Relaxed structures: I4/mmm Ca2ZnN2(001) on C2/m Sb2AsS2(20-1)

7 cells of Ca2ZnN2(001) on 2 of Sb2AsS2(20-1), with [2-10] along [010]; the film is strained by +3.3% and −1.7% in the plane and −0.3% along its normal. The learned potential PET-MAD placed the film on the substrate, for up to three pairs of terminations. DFT then relaxed up to 6 Å on each side of the interface, with the rest of the substrate held and the rest of the film rigid, and the same atoms of each slab alone.

The interface (20 As, 56 Ca, 56 N, 40 S, 40 Sb and 28 Zn atoms), relaxed in r2SCAN+rVV10:
240
Lattice="-7.8869 0 0 -1.9717 -11.4368 0 0 0 64" pbc="T T F"
Sb -7.893 -8.2 7.052
Sb -3.95 -8.2 7.052
S -5.915 -11.092 7.231
S -1.972 -11.092 7.231
Sb -5.914 -1.645 7.248
Sb -1.971 -1.645 7.248
As -5.921 -6.39 7.25
As -1.978 -6.39 7.25
S -7.887 -3.494 7.49
S -3.943 -3.494 7.49
S -7.886 -8.929 9.405
S -3.943 -8.929 9.405
Sb -5.916 -10.781 9.643
Sb -1.972 -10.781 9.643
As -5.921 -6.025 9.645
As -1.978 -6.025 9.645
S -5.912 -1.34 9.668
S -1.968 -1.34 9.668
Sb -7.892 -4.206 9.871
Sb -3.949 -4.206 9.871
Sb -5.915 -8.101 12.425
Sb -1.972 -8.101 12.425
S -7.887 -10.997 12.664
S -3.944 -10.997 12.664
As -7.887 -6.279 12.675
As -3.944 -6.279 12.675
Sb -7.887 -1.567 12.682
Sb -3.944 -1.567 12.682
S -5.915 -3.412 12.942
S -1.972 -3.412 12.942
S -5.915 -8.813 14.824
S -1.972 -8.813 14.824
Sb -7.887 -10.658 15.084
Sb -3.944 -10.658 15.084
As -7.887 -5.946 15.091
As -3.944 -5.946 15.091
S -7.887 -1.228 15.102
S -3.944 -1.228 15.102
Sb -5.915 -4.123 15.341
Sb -1.972 -4.123 15.341
Sb -7.887 -7.989 17.859
Sb -3.944 -7.989 17.859
S -5.915 -10.884 18.099
S -1.972 -10.884 18.099
As -5.915 -6.167 18.11
As -1.972 -6.167 18.11
Sb -5.915 -1.454 18.116
Sb -1.972 -1.454 18.116
S -7.887 -3.299 18.376
S -3.944 -3.299 18.376
S -7.887 -8.7 20.259
S -3.944 -8.7 20.259
Sb -5.915 -10.545 20.518
Sb -1.972 -10.545 20.518
As -5.915 -5.833 20.525
As -1.972 -5.833 20.525
S -5.915 -1.115 20.536
S -1.972 -1.115 20.536
Sb -7.887 -4.011 20.776
Sb -3.944 -4.011 20.776
Sb -5.915 -7.876 23.294
Sb -1.972 -7.876 23.294
S -7.887 -10.772 23.533
S -3.944 -10.772 23.533
As -7.887 -6.054 23.544
As -3.944 -6.054 23.544
Sb -7.887 -1.342 23.551
Sb -3.943 -1.342 23.551
S -5.915 -3.187 23.811
S -1.972 -3.187 23.811
S -5.915 -8.588 25.693
S -1.972 -8.588 25.693
Sb -7.887 -10.433 25.953
Sb -3.944 -10.433 25.953
As -7.887 -5.721 25.959
As -3.944 -5.721 25.959
S -7.887 -1.003 25.971
S -3.944 -1.003 25.971
Sb -5.915 -3.898 26.21
Sb -1.972 -3.898 26.21
Sb -3.909 -7.611 28.633
Sb -7.869 -7.715 28.719
S -1.962 -10.659 28.913
S -5.968 -10.519 28.883
Sb -1.866 -1.346 28.914
As -5.94 -5.863 28.968
As -1.883 -5.84 29.005
Sb -6.018 -1.199 28.959
S -7.89 -2.999 29.097
S -3.876 -3.101 29.154
S -3.979 -8.46 31.074
Sb -6.152 -10.152 31.219
S -7.881 -8.316 31.178
Sb -2.271 -10.404 31.34
As -5.787 -5.662 31.383
As -1.905 -5.709 31.427
S -5.92 -0.897 31.391
S -1.971 -0.872 31.404
Sb -3.858 -3.864 31.462
Sb -7.772 -3.833 32.078
Ca -3.839 -7.959 34.012
Ca -6.975 -6.576 34.01
Ca -0.505 -1.302 34.033
N -7.692 -3.975 34.145
Ca -5.508 -11.241 34.166
Ca -8.613 -9.604 34.169
Ca -5.131 -2.885 34.16
N -3.142 -10.392 34.337
Ca -2.276 -4.803 34.287
N -6.226 -8.838 34.422
N -4.617 -5.479 34.427
N -1.463 -7.169 34.49
N -2.804 -2.234 34.521
N -5.995 -0.62 34.499
Zn -7.618 -3.982 36.027
Zn -3.129 -10.41 36.179
Zn -6.211 -8.827 36.241
Zn -4.617 -5.518 36.244
Zn -1.446 -7.192 36.294
Zn -2.809 -2.26 36.317
Zn -5.97 -0.619 36.3
N -7.632 -3.917 37.844
N -3.123 -10.452 38.006
N -6.225 -8.814 38.063
N -1.438 -7.181 38.11
N -4.544 -5.549 38.068
N -2.839 -2.289 38.128
N -5.941 -0.651 38.114
Ca -6.932 -6.39 38.241
Ca -5.225 -3.087 38.25
Ca -0.45 -1.451 38.236
Ca -5.523 -11.266 38.266
Ca -8.617 -9.63 38.267
Ca -3.832 -7.994 38.251
Ca -2.159 -4.743 38.256
Ca -3.127 -10.451 40.428
Ca -6.225 -8.817 40.428
Ca -1.437 -7.183 40.428
Ca -4.535 -5.55 40.428
Ca -7.634 -3.916 40.428
Ca -2.845 -2.282 40.428
Ca -5.944 -0.648 40.428
N -5.521 -11.268 40.636
N -8.619 -9.634 40.636
N -3.831 -8.001 40.636
N -6.929 -6.367 40.636
N -2.14 -4.733 40.636
N -5.239 -3.099 40.636
N -0.45 -1.465 40.636
Zn -5.521 -11.27 42.462
Zn -8.62 -9.636 42.462
Zn -3.831 -8.002 42.462
Zn -6.93 -6.368 42.462
Zn -2.141 -4.734 42.462
Zn -5.24 -3.1 42.462
Zn -0.451 -1.466 42.462
N -5.521 -11.268 44.288
N -8.62 -9.634 44.288
N -3.831 -8 44.288
N -6.929 -6.367 44.288
N -2.141 -4.733 44.288
N -5.239 -3.099 44.288
N -0.451 -1.465 44.288
Ca -3.127 -10.451 44.495
Ca -6.225 -8.817 44.495
Ca -1.437 -7.184 44.495
Ca -4.535 -5.55 44.495
Ca -7.634 -3.916 44.495
Ca -2.845 -2.282 44.495
Ca -5.944 -0.648 44.495
Ca -5.521 -11.268 46.675
Ca -8.62 -9.634 46.675
Ca -3.831 -8 46.675
Ca -6.93 -6.366 46.675
Ca -2.141 -4.733 46.675
Ca -5.239 -3.099 46.675
Ca -0.451 -1.465 46.675
N -3.126 -10.451 46.882
N -6.225 -8.818 46.882
N -1.436 -7.184 46.882
N -4.535 -5.55 46.882
N -7.633 -3.916 46.882
N -2.845 -2.282 46.882
N -5.943 -0.648 46.882
Zn -3.127 -10.453 48.709
Zn -6.226 -8.819 48.709
Zn -1.437 -7.185 48.709
Zn -4.536 -5.551 48.709
Zn -7.634 -3.917 48.709
Zn -2.845 -2.283 48.709
Zn -5.944 -0.65 48.709
N -3.127 -10.451 50.535
N -6.225 -8.817 50.535
N -1.437 -7.184 50.535
N -4.535 -5.55 50.535
N -7.634 -3.916 50.535
N -2.845 -2.282 50.535
N -5.944 -0.648 50.535
Ca -5.521 -11.268 50.742
Ca -8.62 -9.634 50.742
Ca -3.831 -8.001 50.742
Ca -6.929 -6.367 50.742
Ca -2.141 -4.733 50.742
Ca -5.239 -3.099 50.742
Ca -0.451 -1.465 50.742
Ca -3.127 -10.451 52.901
Ca -6.226 -8.817 52.901
Ca -1.437 -7.183 52.901
Ca -4.536 -5.549 52.901
Ca -7.634 -3.915 52.901
Ca -2.846 -2.281 52.901
Ca -5.944 -0.647 52.901
N -5.519 -11.27 53.1
N -8.617 -9.636 53.1
N -3.829 -8.002 53.1
N -6.927 -6.369 53.1
N -2.139 -4.735 53.1
N -5.237 -3.101 53.1
N -0.449 -1.467 53.1
Zn -5.52 -11.264 54.92
Zn -8.618 -9.63 54.92
Zn -3.83 -7.997 54.92
Zn -6.928 -6.363 54.92
Zn -2.14 -4.729 54.92
Zn -5.238 -3.095 54.92
Zn -0.45 -1.461 54.92
N -5.521 -11.26 56.747
N -8.619 -9.626 56.747
N -3.831 -7.992 56.747
N -6.929 -6.359 56.747
N -2.14 -4.725 56.747
N -5.239 -3.091 56.747
N -0.45 -1.457 56.747
Ca -3.126 -10.443 56.978
Ca -6.225 -8.809 56.978
Ca -1.436 -7.175 56.978
Ca -4.535 -5.541 56.978
Ca -7.633 -3.907 56.978
Ca -2.844 -2.274 56.978
Ca -5.943 -0.64 56.978

The strained slab of I4/mmm Ca2ZnN2(001) alone (56 Ca, 56 N and 28 Zn atoms), relaxed in r2SCAN+rVV10:
140
Lattice="-7.8869 0 0 -1.9717 -11.4368 0 0 0 35.84" pbc="T T F"
Ca -5.517 -11.265 6.544
Ca -8.616 -9.631 6.544
Ca -3.827 -7.997 6.544
Ca -6.925 -6.364 6.544
Ca -2.137 -4.73 6.544
Ca -5.236 -3.096 6.544
Ca -0.447 -1.462 6.544
N -3.123 -10.446 6.745
N -6.222 -8.812 6.745
N -1.433 -7.179 6.745
N -4.532 -5.545 6.745
N -7.63 -3.911 6.745
N -2.842 -2.277 6.745
N -5.94 -0.643 6.745
Zn -3.122 -10.452 8.57
Zn -6.221 -8.819 8.57
Zn -1.432 -7.185 8.57
Zn -4.531 -5.551 8.57
Zn -7.629 -3.917 8.571
Zn -2.841 -2.283 8.571
Zn -5.939 -0.649 8.57
N -3.122 -10.458 10.391
N -6.22 -8.824 10.391
N -1.431 -7.19 10.391
N -4.53 -5.556 10.391
N -7.628 -3.923 10.391
N -2.84 -2.289 10.391
N -5.938 -0.655 10.391
Ca -5.516 -11.274 10.601
Ca -8.614 -9.64 10.601
Ca -3.826 -8.006 10.601
Ca -6.924 -6.372 10.601
Ca -2.136 -4.738 10.601
Ca -5.234 -3.104 10.601
Ca -0.446 -1.471 10.601
Ca -3.122 -10.458 12.764
Ca -6.22 -8.824 12.764
Ca -1.432 -7.19 12.764
Ca -4.53 -5.556 12.764
Ca -7.629 -3.923 12.764
Ca -2.84 -2.289 12.764
Ca -5.939 -0.655 12.764
N -5.516 -11.275 12.971
N -8.614 -9.641 12.971
N -3.825 -8.008 12.971
N -6.924 -6.374 12.971
N -2.135 -4.74 12.971
N -5.234 -3.106 12.971
N -0.445 -1.472 12.971
Zn -5.516 -11.276 14.797
Zn -8.615 -9.643 14.797
Zn -3.826 -8.009 14.797
Zn -6.925 -6.375 14.797
Zn -2.136 -4.741 14.797
Zn -5.235 -3.107 14.797
Zn -0.446 -1.473 14.797
N -5.516 -11.275 16.624
N -8.614 -9.641 16.624
N -3.826 -8.007 16.624
N -6.924 -6.373 16.624
N -2.136 -4.74 16.624
N -5.234 -3.106 16.624
N -0.446 -1.472 16.624
Ca -3.122 -10.458 16.831
Ca -6.22 -8.824 16.831
Ca -1.432 -7.191 16.831
Ca -4.53 -5.557 16.831
Ca -7.629 -3.923 16.831
Ca -2.84 -2.289 16.831
Ca -5.939 -0.655 16.831
Ca -5.516 -11.275 19.011
Ca -8.615 -9.641 19.011
Ca -3.826 -8.007 19.011
Ca -6.925 -6.373 19.011
Ca -2.136 -4.739 19.011
Ca -5.234 -3.106 19.011
Ca -0.446 -1.472 19.011
N -3.121 -10.458 19.218
N -6.22 -8.824 19.218
N -1.431 -7.191 19.218
N -4.53 -5.557 19.218
N -7.628 -3.923 19.218
N -2.84 -2.289 19.218
N -5.938 -0.655 19.218
Zn -3.122 -10.46 21.044
Zn -6.221 -8.826 21.044
Zn -1.432 -7.192 21.044
Zn -4.53 -5.558 21.044
Zn -7.629 -3.924 21.044
Zn -2.84 -2.29 21.044
Zn -5.939 -0.657 21.044
N -3.122 -10.458 22.871
N -6.22 -8.824 22.871
N -1.432 -7.19 22.871
N -4.53 -5.557 22.871
N -7.628 -3.923 22.871
N -2.84 -2.289 22.871
N -5.938 -0.655 22.871
Ca -5.516 -11.275 23.078
Ca -8.615 -9.641 23.078
Ca -3.826 -8.007 23.078
Ca -6.924 -6.374 23.078
Ca -2.136 -4.74 23.078
Ca -5.234 -3.106 23.078
Ca -0.446 -1.472 23.078
Ca -3.122 -10.457 25.236
Ca -6.221 -8.824 25.236
Ca -1.432 -7.19 25.236
Ca -4.531 -5.556 25.236
Ca -7.629 -3.922 25.236
Ca -2.84 -2.288 25.236
Ca -5.939 -0.654 25.236
N -5.514 -11.277 25.436
N -8.612 -9.643 25.436
N -3.824 -8.009 25.436
N -6.922 -6.375 25.436
N -2.134 -4.742 25.436
N -5.232 -3.108 25.436
N -0.444 -1.474 25.436
Zn -5.515 -11.271 27.255
Zn -8.613 -9.637 27.255
Zn -3.825 -8.004 27.255
Zn -6.923 -6.37 27.255
Zn -2.135 -4.736 27.255
Zn -5.233 -3.102 27.255
Zn -0.445 -1.468 27.255
N -5.516 -11.267 29.082
N -8.614 -9.633 29.082
N -3.825 -7.999 29.082
N -6.924 -6.366 29.082
N -2.135 -4.732 29.082
N -5.234 -3.098 29.082
N -0.445 -1.464 29.082
Ca -3.121 -10.45 29.313
Ca -6.22 -8.816 29.313
Ca -1.431 -7.182 29.313
Ca -4.529 -5.548 29.313
Ca -7.628 -3.914 29.313
Ca -2.839 -2.281 29.313
Ca -5.938 -0.647 29.313
